Relaxed structures: I4/mcm CoSn2(110) on P6/mmm La10Si8O3(10-10)

4 cells of CoSn2(110) on 2 of La10Si8O3(10-10), with [1-10] along [0001]; the film is strained by +4.8% and +1.0% in the plane and −1.4% along its normal. The learned potential PET-MAD placed the film on the substrate, for up to three pairs of terminations. DFT then relaxed up to 6 Å on each side of the interface, with the rest of the substrate held and the rest of the film rigid, and the same atoms of each slab alone.

The interface (24 Co, 40 La, 12 O, 32 Si and 48 Sn atoms), relaxed in r2SCAN+rVV10:
156
Lattice="9.3251 0 0 0 10.943 0 0 0 43.2" pbc="T T F"
La 2.332 5.473 6.564
La 6.994 5.473 6.564
Si 2.328 2.28 6.683
Si 6.991 2.28 6.683
Si 2.331 8.652 6.677
Si 6.993 8.652 6.677
La -0.001 0.001 6.79
La 4.662 0.001 6.79
O 4.656 5.468 7.141
O 9.319 5.468 7.141
La 0.002 3.479 8.611
La 4.665 3.479 8.611
La -0.001 7.466 8.617
La 4.662 7.466 8.617
Si 2.332 1.182 8.739
Si 6.994 1.182 8.739
Si 2.33 9.749 8.732
Si 6.992 9.749 8.732
Si 2.326 5.471 9.814
Si 6.989 5.471 9.814
La 4.662 10.942 10.668
La 9.324 10.942 10.668
O 0 2.736 11.424
La 2.331 2.736 11.424
O 4.663 2.736 11.424
La 6.994 2.736 11.424
O 0 8.207 11.424
La 2.331 8.207 11.424
O 4.663 8.207 11.424
La 6.994 8.207 11.424
La 0 5.471 12.181
La 4.663 5.471 12.181
Si 2.331 0 13.004
Si 6.994 0 13.004
Si 2.331 4.281 14.101
Si 6.994 4.281 14.101
Si 2.331 6.662 14.101
Si 6.994 6.662 14.101
La 0 2.023 14.172
La 4.663 2.023 14.172
La 0 8.92 14.172
La 4.663 8.92 14.172
O 0 0 16.163
La 2.331 0 16.163
O 4.663 0 16.163
La 6.994 0 16.163
Si 2.331 3.091 16.163
Si 6.994 3.091 16.163
La 0 5.471 16.163
La 4.663 5.471 16.163
Si 2.331 7.852 16.163
Si 6.994 7.852 16.163
La 0 2.023 18.153
La 4.663 2.023 18.153
Si 2.331 4.281 18.225
Si 6.994 4.281 18.225
Si 2.331 6.662 18.225
Si 6.994 6.662 18.225
La 0 8.92 18.153
La 4.663 8.92 18.153
Si 2.326 0.002 19.272
Si 6.997 10.94 19.272
La -0.001 5.496 20.06
La 4.663 5.479 20.057
O 4.659 2.63 20.682
O 9.322 8.21 20.684
La 2.346 2.572 20.933
La 6.976 2.594 20.905
O 0.001 2.734 20.877
O 4.664 8.149 20.861
La 2.314 8.365 20.903
La 7.009 8.39 20.933
La 4.656 0.009 21.887
La 9.319 0.028 21.897
Si 2.337 5.469 22.243
Si 6.997 5.474 22.244
La 0.002 3.626 23.386
La 4.665 7.32 23.381
La 9.304 7.437 23.545
La 4.641 3.511 23.555
Si 6.931 1.39 23.775
Si 2.269 9.564 23.77
Si 2.36 1.374 23.858
Si 7.021 9.577 23.854
Sn 2.36 5.495 25.054
Sn 7.024 5.457 25.054
Sn 9.18 1.06 25.239
Sn 4.518 9.888 25.235
Co 6.714 0.072 25.693
Co 2.052 10.877 25.694
Co 2.349 2.692 25.829
Co 7.172 2.724 25.808
Co 2.51 8.225 25.805
Co 7.011 8.257 25.826
Co 4.705 4.497 26.075
Co 0.042 6.451 26.074
Sn 4.737 1.776 26.389
Sn 0.074 9.17 26.386
Sn 0.079 3.934 26.606
Sn 4.74 7.015 26.604
Sn 1.598 1.341 27.969
Sn 7.77 1.352 27.999
Sn 3.092 4.078 28.034
Sn 6.324 4.08 28.025
Sn 1.662 6.868 28.025
Sn 7.754 6.871 28.034
Sn 3.108 9.596 27.997
Sn 6.26 9.607 27.968
Sn 4.675 1.372 29.346
Sn 0.012 9.575 29.345
Sn 0.034 4.081 29.486
Sn 4.697 6.866 29.486
Co 2.359 0.002 30.165
Co 7.023 0.003 30.164
Co 2.36 2.739 30.164
Co 7.022 2.738 30.165
Co 2.359 5.474 30.165
Co 7.023 5.475 30.164
Co 2.36 8.21 30.164
Co 7.022 8.21 30.165
Sn 0.029 1.37 30.88
Sn 4.692 4.106 30.88
Sn 0.029 6.841 30.88
Sn 4.692 9.577 30.88
Sn 3.152 1.373 32.337
Sn 6.231 1.369 32.336
Sn 1.569 4.105 32.336
Sn 7.814 4.109 32.337
Sn 3.152 6.844 32.337
Sn 6.231 6.84 32.336
Sn 1.569 9.576 32.336
Sn 7.814 9.58 32.337
Sn 0.035 1.375 33.844
Sn 4.697 4.111 33.844
Sn 0.035 6.847 33.844
Sn 4.697 9.583 33.844
Co 2.356 0.003 34.46
Co 7.028 0.004 34.457
Co 2.365 2.74 34.457
Co 7.018 2.738 34.46
Co 2.356 5.474 34.46
Co 7.028 5.475 34.457
Co 2.365 8.211 34.457
Co 7.018 8.21 34.46
Sn 4.709 1.371 35.316
Sn 0.047 4.106 35.316
Sn 4.709 6.842 35.316
Sn 0.047 9.578 35.316
Sn 1.645 1.371 36.692
Sn 7.757 1.372 36.695
Sn 3.095 4.108 36.695
Sn 6.308 4.106 36.692
Sn 1.645 6.842 36.692
Sn 7.757 6.844 36.695
Sn 3.095 9.58 36.695
Sn 6.308 9.578 36.692

The strained slab of I4/mcm CoSn2(110) alone (24 Co and 48 Sn atoms), relaxed in r2SCAN+rVV10:
72
Lattice="9.3251 0 0 0 10.943 0 0 0 25.6" pbc="T T F"
Sn 0.025 1.347 7.037
Sn 2.365 5.472 7.019
Sn 7.027 5.481 7.019
Sn 4.688 9.606 7.038
Co 7.018 0.012 7.851
Co 2.266 2.785 7.889
Co 7.123 2.781 7.889
Co 2.46 8.171 7.889
Co 6.927 8.168 7.889
Co 2.351 10.941 7.851
Sn 4.693 1.629 7.965
Co 4.696 4.272 8.025
Co 0.034 6.682 8.025
Sn 0.03 9.324 7.964
Sn 0.031 4.085 8.36
Sn 4.693 6.868 8.361
Sn 1.582 1.337 9.904
Sn 7.803 1.337 9.907
Sn 3.071 4.067 9.943
Sn 6.319 4.067 9.943
Sn 1.657 6.886 9.943
Sn 7.734 6.887 9.943
Sn 3.139 9.617 9.907
Sn 6.246 9.618 9.904
Sn 4.692 1.358 11.161
Sn 0.029 9.595 11.162
Sn 0.032 4.104 11.303
Sn 4.694 6.849 11.304
Co 2.362 0.005 12.056
Co 7.026 0.006 12.056
Co 2.364 2.742 12.056
Co 7.025 2.741 12.056
Co 2.362 5.477 12.056
Co 7.026 5.478 12.056
Co 2.364 8.213 12.056
Co 7.025 8.212 12.056
Sn 0.033 1.373 12.772
Sn 4.695 4.108 12.772
Sn 0.033 6.844 12.772
Sn 4.695 9.58 12.772
Sn 3.155 1.376 14.229
Sn 6.234 1.372 14.227
Sn 1.572 4.107 14.227
Sn 7.818 4.111 14.229
Sn 3.155 6.847 14.229
Sn 6.234 6.843 14.227
Sn 1.572 9.579 14.227
Sn 7.818 9.583 14.229
Sn 0.038 1.378 15.735
Sn 4.701 4.114 15.735
Sn 0.038 6.85 15.735
Sn 4.701 9.585 15.735
Co 7.032 0.007 16.348
Co 2.369 2.743 16.348
Co 7.032 5.478 16.348
Co 2.369 8.214 16.348
Co 2.359 0.005 16.351
Co 7.022 2.741 16.351
Co 2.359 5.477 16.351
Co 7.022 8.213 16.351
Sn 4.713 1.373 17.208
Sn 0.05 4.109 17.208
Sn 4.713 6.845 17.208
Sn 0.05 9.581 17.208
Sn 1.649 1.373 18.584
Sn 7.761 1.375 18.587
Sn 3.098 4.111 18.587
Sn 6.311 4.109 18.584
Sn 1.649 6.845 18.584
Sn 7.761 6.847 18.587
Sn 3.098 9.582 18.587
Sn 6.311 9.581 18.584

The interface (24 Co, 40 La, 12 O, 32 Si and 48 Sn atoms), relaxed in r2SCAN+rVV10:
156
Lattice="9.3251 0 0 0 10.943 0 0 0 44.8" pbc="T T F"
La 2.332 5.473 6.567
La 6.994 5.473 6.567
Si 2.328 2.28 6.687
Si 6.991 2.28 6.687
Si 2.331 8.652 6.68
Si 6.993 8.652 6.68
La -0.001 0.001 6.793
La 4.662 0.001 6.793
O 4.656 5.468 7.144
O 9.319 5.468 7.144
La 0.002 3.479 8.615
La 4.665 3.479 8.615
La -0.001 7.466 8.621
La 4.662 7.466 8.621
Si 2.332 1.182 8.742
Si 6.994 1.182 8.742
Si 2.33 9.749 8.736
Si 6.992 9.749 8.736
Si 2.326 5.471 9.818
Si 6.989 5.471 9.818
La 4.662 10.942 10.671
La 9.324 10.942 10.671
O 0 2.736 11.428
La 2.331 2.736 11.428
O 4.663 2.736 11.428
La 6.994 2.736 11.428
O 0 8.207 11.428
La 2.331 8.207 11.428
O 4.663 8.207 11.428
La 6.994 8.207 11.428
La 0 5.471 12.185
La 4.663 5.471 12.185
Si 2.331 0 13.007
Si 6.994 0 13.007
Si 2.331 4.281 14.104
Si 6.994 4.281 14.104
Si 2.331 6.662 14.104
Si 6.994 6.662 14.104
La 0 2.023 14.175
La 4.663 2.023 14.175
La 0 8.92 14.175
La 4.663 8.92 14.175
O 0 0 16.166
La 2.331 0 16.166
O 4.663 0 16.166
La 6.994 0 16.166
Si 2.331 3.091 16.166
Si 6.994 3.091 16.166
La 0 5.471 16.166
La 4.663 5.471 16.166
Si 2.331 7.852 16.166
Si 6.994 7.852 16.166
La 0 2.023 18.157
La 4.663 2.023 18.157
Si 2.331 4.281 18.228
Si 6.994 4.281 18.228
Si 2.331 6.662 18.228
Si 6.994 6.662 18.228
La 0 8.92 18.157
La 4.663 8.92 18.157
Si 6.929 0 19.325
Si 2.391 0 19.356
La 4.665 5.473 20.061
La 9.307 5.48 20.11
O 0 2.495 20.507
O 0 8.425 20.501
O 4.654 2.928 20.832
O 4.655 8.006 20.832
La 2.251 2.837 20.991
La 7.065 2.814 20.967
La 2.253 8.114 20.991
La 7.064 8.136 20.967
La 0.003 0.006 21.649
La 4.647 0.008 21.701
Si 7.16 5.474 22.564
Si 2.051 5.475 22.723
La 4.684 3.569 23.413
La 4.686 7.379 23.413
Si 6.943 1.214 23.504
Si 6.942 9.738 23.504
Si 2.377 1.229 23.574
Si 2.378 9.724 23.574
La 9.265 3.304 24.434
La 9.268 7.654 24.439
Sn 2.824 5.476 25.461
Sn 1.284 0.006 25.925
Sn 7.789 0.008 25.867
Sn 3.263 2.479 26.006
Sn 6.209 2.792 26.022
Sn 6.21 8.167 26.021
Sn 3.264 8.476 26.006
Sn 9.252 5.478 26.867
Co 2.118 4.134 27.625
Co 2.12 6.82 27.624
Co 7.251 4.134 27.822
Co 7.252 6.824 27.821
Co 2.289 1.299 27.881
Co 7.006 1.334 27.857
Co 7.006 9.624 27.857
Co 2.289 9.656 27.88
Sn 4.904 5.479 28.023
Sn 4.666 0.007 28.072
Sn 0.019 2.538 28.146
Sn 0.019 8.418 28.146
Sn 3.155 2.804 29.735
Sn 3.155 8.152 29.735
Sn 6.196 2.785 29.778
Sn 1.581 5.478 29.803
Sn 6.197 8.172 29.777
Sn 1.544 0.006 29.912
Sn 7.794 0.007 29.869
Sn 7.867 5.479 29.905
Sn 4.689 0.006 31.255
Sn 0.027 2.742 31.255
Sn 4.689 5.478 31.255
Sn 0.027 8.214 31.255
Co 2.357 1.375 31.973
Co 7.019 1.374 31.974
Co 2.356 4.11 31.974
Co 7.02 4.111 31.973
Co 2.357 6.847 31.973
Co 7.019 6.846 31.974
Co 2.356 9.582 31.974
Co 7.02 9.582 31.973
Sn 0.026 0.006 32.689
Sn 4.689 2.742 32.689
Sn 0.026 5.478 32.689
Sn 4.689 8.213 32.689
Sn 3.186 0.006 34.124
Sn 6.195 0.005 34.093
Sn 1.533 2.741 34.093
Sn 7.848 2.742 34.124
Sn 3.186 5.478 34.124
Sn 6.195 5.477 34.093
Sn 1.533 8.213 34.093
Sn 7.848 8.214 34.124
Sn 9.32 0.008 35.861
Sn 4.657 2.743 35.861
Sn 9.32 5.479 35.861
Sn 4.657 8.215 35.861
Co 2.354 1.365 36.112
Co 7.019 1.379 36.11
Co 2.356 4.115 36.11
Co 7.017 4.101 36.112
Co 2.354 6.837 36.112
Co 7.019 6.851 36.11
Co 2.356 9.586 36.11
Co 7.017 9.573 36.112
Sn 5.525 0.006 37.586
Sn 0.862 2.742 37.586
Sn 5.525 5.478 37.586
Sn 0.862 8.214 37.586
Sn 2.67 0.005 38.294
Sn 7.332 2.741 38.294
Sn 2.67 5.477 38.294
Sn 7.332 8.212 38.294

The strained slab of I4/mcm CoSn2(110) alone (24 Co and 48 Sn atoms), relaxed in r2SCAN+rVV10:
72
Lattice="9.3251 0 0 0 10.943 0 0 0 25.92" pbc="T T F"
Sn 2.437 5.482 6.506
Sn 7.383 0.009 6.647
Sn 6.444 2.835 6.883
Sn 6.452 8.127 6.878
Sn 3.55 2.739 7.288
Sn 3.561 8.224 7.294
Sn 0.85 0.008 7.36
Sn 9.222 5.481 8.006
Co 2.144 4.159 8.844
Co 2.146 6.803 8.843
Co 6.997 1.3 8.897
Co 2.287 1.363 8.882
Co 7.165 4.159 8.859
Co 7.164 6.803 8.858
Co 2.289 9.599 8.883
Co 6.998 9.661 8.898
Sn 4.611 0.011 9.093
Sn 4.711 5.48 9.088
Sn 9.305 2.563 9.192
Sn 9.306 8.398 9.193
Sn 3.137 2.788 10.843
Sn 6.168 2.764 10.833
Sn 3.138 8.175 10.844
Sn 6.168 8.198 10.833
Sn 1.55 0.01 10.932
Sn 7.792 0.01 10.939
Sn 1.543 5.482 10.946
Sn 7.787 5.482 10.975
Sn 4.661 0.009 12.327
Sn 9.323 2.745 12.327
Sn 4.661 5.481 12.327
Sn 9.323 8.217 12.327
Co 2.329 1.378 13.045
Co 6.991 1.377 13.046
Co 2.328 4.113 13.046
Co 6.992 4.114 13.045
Co 2.329 6.85 13.045
Co 6.991 6.849 13.046
Co 2.328 9.585 13.046
Co 6.992 9.586 13.045
Sn 9.323 0.009 13.761
Sn 4.661 2.745 13.761
Sn 9.323 5.481 13.761
Sn 4.661 8.216 13.761
Sn 3.158 0.009 15.196
Sn 6.167 0.009 15.165
Sn 1.505 2.744 15.165
Sn 7.82 2.745 15.196
Sn 3.158 5.481 15.196
Sn 6.167 5.48 15.165
Sn 1.505 8.216 15.165
Sn 7.82 8.217 15.196
Sn 9.291 0.011 16.933
Sn 4.629 2.747 16.933
Sn 9.291 5.482 16.933
Sn 4.629 8.218 16.933
Co 2.326 1.369 17.184
Co 6.991 1.382 17.182
Co 2.328 4.118 17.182
Co 6.988 4.104 17.184
Co 2.326 6.84 17.184
Co 6.991 6.854 17.182
Co 2.328 9.59 17.182
Co 6.988 9.576 17.184
Sn 5.496 0.01 18.658
Sn 0.834 2.745 18.658
Sn 5.496 5.481 18.658
Sn 0.834 8.217 18.658
Sn 2.641 0.008 19.366
Sn 7.304 2.744 19.366
Sn 2.641 5.48 19.366
Sn 7.304 8.216 19.366

The interface (24 Co, 40 La, 12 O, 32 Si and 48 Sn atoms), relaxed in r2SCAN+rVV10:
156
Lattice="9.3251 0 0 0 10.943 0 0 0 43.2" pbc="T T F"
Si 2.324 1.174 6.525
Si 6.986 1.174 6.525
Si 2.327 9.74 6.506
Si 6.989 9.74 6.506
La 4.66 3.403 6.576
La 9.322 3.403 6.576
La 0.006 7.531 6.562
La 4.669 7.531 6.562
Si 2.32 5.46 7.417
Si 6.982 5.46 7.417
La 4.659 10.933 8.199
La 9.321 10.933 8.199
O 4.659 2.969 8.917
O 9.321 2.969 8.917
O 0 7.975 8.903
O 4.662 7.975 8.903
La 2.324 2.675 9.199
La 6.987 2.675 9.199
La 2.329 8.261 9.194
La 6.992 8.261 9.194
La 4.661 5.471 9.876
La 9.323 5.471 9.876
Si 2.323 10.94 10.75
Si 6.986 10.94 10.75
Si 2.331 4.281 11.842
Si 6.994 4.281 11.842
Si 2.331 6.662 11.842
Si 6.994 6.662 11.842
La 0 2.023 11.913
La 4.663 2.023 11.913
La 0 8.92 11.913
La 4.663 8.92 11.913
O 0 0 13.904
La 2.331 0 13.904
O 4.663 0 13.904
La 6.994 0 13.904
Si 2.331 3.091 13.904
Si 6.994 3.091 13.904
La 0 5.471 13.904
La 4.663 5.471 13.904
Si 2.331 7.852 13.904
Si 6.994 7.852 13.904
La 0 2.023 15.895
La 4.663 2.023 15.895
La 0 8.92 15.895
La 4.663 8.92 15.895
Si 2.331 4.281 15.966
Si 6.994 4.281 15.966
Si 2.331 6.662 15.966
Si 6.994 6.662 15.966
Si 2.331 0 17.063
Si 6.994 0 17.063
La 0 5.471 17.886
La 4.663 5.471 17.886
O 0 2.736 18.642
La 2.331 2.736 18.642
O 4.663 2.736 18.642
La 6.994 2.736 18.642
O 0 8.207 18.642
La 2.331 8.207 18.642
O 4.663 8.207 18.642
La 6.994 8.207 18.642
La 4.649 0.044 19.379
La 9.319 0.033 19.381
Si 2.335 5.452 20.127
Si 7.006 5.455 20.136
Si 2.301 9.777 21.303
Si 6.991 9.848 21.345
Si 2.244 1.233 21.381
La 0.022 3.512 21.417
La 4.661 3.582 21.438
La 0.039 7.394 21.355
La 4.67 7.429 21.424
Si 7.025 1.308 21.493
O 0.04 5.431 22.694
O 4.723 5.457 22.764
La 4.545 0.096 23.088
La 0.012 10.717 23.296
Si 2.471 8.564 23.382
Si 6.859 8.609 23.368
La 2.331 5.416 23.615
La 7.109 5.591 23.605
Si 2.404 2.185 23.695
Si 6.874 2.007 23.925
Sn 0.114 2.459 24.98
Sn 0.42 7.772 24.975
Sn 4.841 4.209 25.438
Sn 5.186 9.435 25.462
Co 7.543 8.744 25.601
Co 2.047 0.812 25.702
Co 2.66 8.892 25.689
Co 6.793 0.607 25.78
Co 7.177 3.303 25.823
Co 2.523 3.351 25.854
Co 6.667 5.969 26.106
Co 1.999 6.104 26.099
Sn 4.451 1.5 26.393
Sn 9.096 4.976 26.471
Sn 4.333 6.989 26.485
Sn 9.273 10.416 26.471
Sn 1.464 1.981 27.999
Sn 7.722 1.963 27.965
Sn 7.688 7.493 27.964
Sn 2.964 10.19 27.951
Sn 2.937 4.658 28.063
Sn 1.442 7.522 28.104
Sn 6.246 10.219 28.088
Sn 6.155 4.61 28.153
Sn 4.588 1.937 29.383
Sn 9.246 4.678 29.425
Sn 4.603 7.459 29.397
Sn 9.289 10.181 29.445
Co 2.262 0.595 30.192
Co 6.926 0.596 30.192
Co 2.264 3.331 30.192
Co 6.925 3.33 30.192
Co 2.262 6.066 30.192
Co 6.926 6.067 30.192
Co 2.264 8.803 30.192
Co 6.925 8.802 30.192
Sn 9.258 1.962 30.908
Sn 4.595 4.698 30.908
Sn 9.258 7.434 30.908
Sn 4.595 10.169 30.908
Sn 3.055 1.965 32.365
Sn 6.134 1.961 32.363
Sn 1.472 4.697 32.363
Sn 7.718 4.701 32.365
Sn 3.055 7.437 32.365
Sn 6.134 7.433 32.363
Sn 1.472 10.168 32.363
Sn 7.718 10.172 32.365
Sn 9.263 1.968 33.871
Sn 4.601 4.703 33.871
Sn 9.263 7.439 33.871
Sn 4.601 10.175 33.871
Co 2.259 0.595 34.487
Co 6.931 0.596 34.484
Co 2.269 3.332 34.484
Co 6.921 3.331 34.487
Co 2.259 6.066 34.487
Co 6.931 6.068 34.484
Co 2.269 8.803 34.484
Co 6.921 8.802 34.487
Sn 4.612 1.963 35.344
Sn 9.275 4.698 35.344
Sn 4.612 7.434 35.344
Sn 9.275 10.17 35.344
Sn 1.548 1.963 36.72
Sn 7.661 1.965 36.723
Sn 2.998 4.7 36.723
Sn 6.211 4.699 36.72
Sn 1.548 7.434 36.72
Sn 7.661 7.436 36.723
Sn 2.998 10.172 36.723
Sn 6.211 10.17 36.72
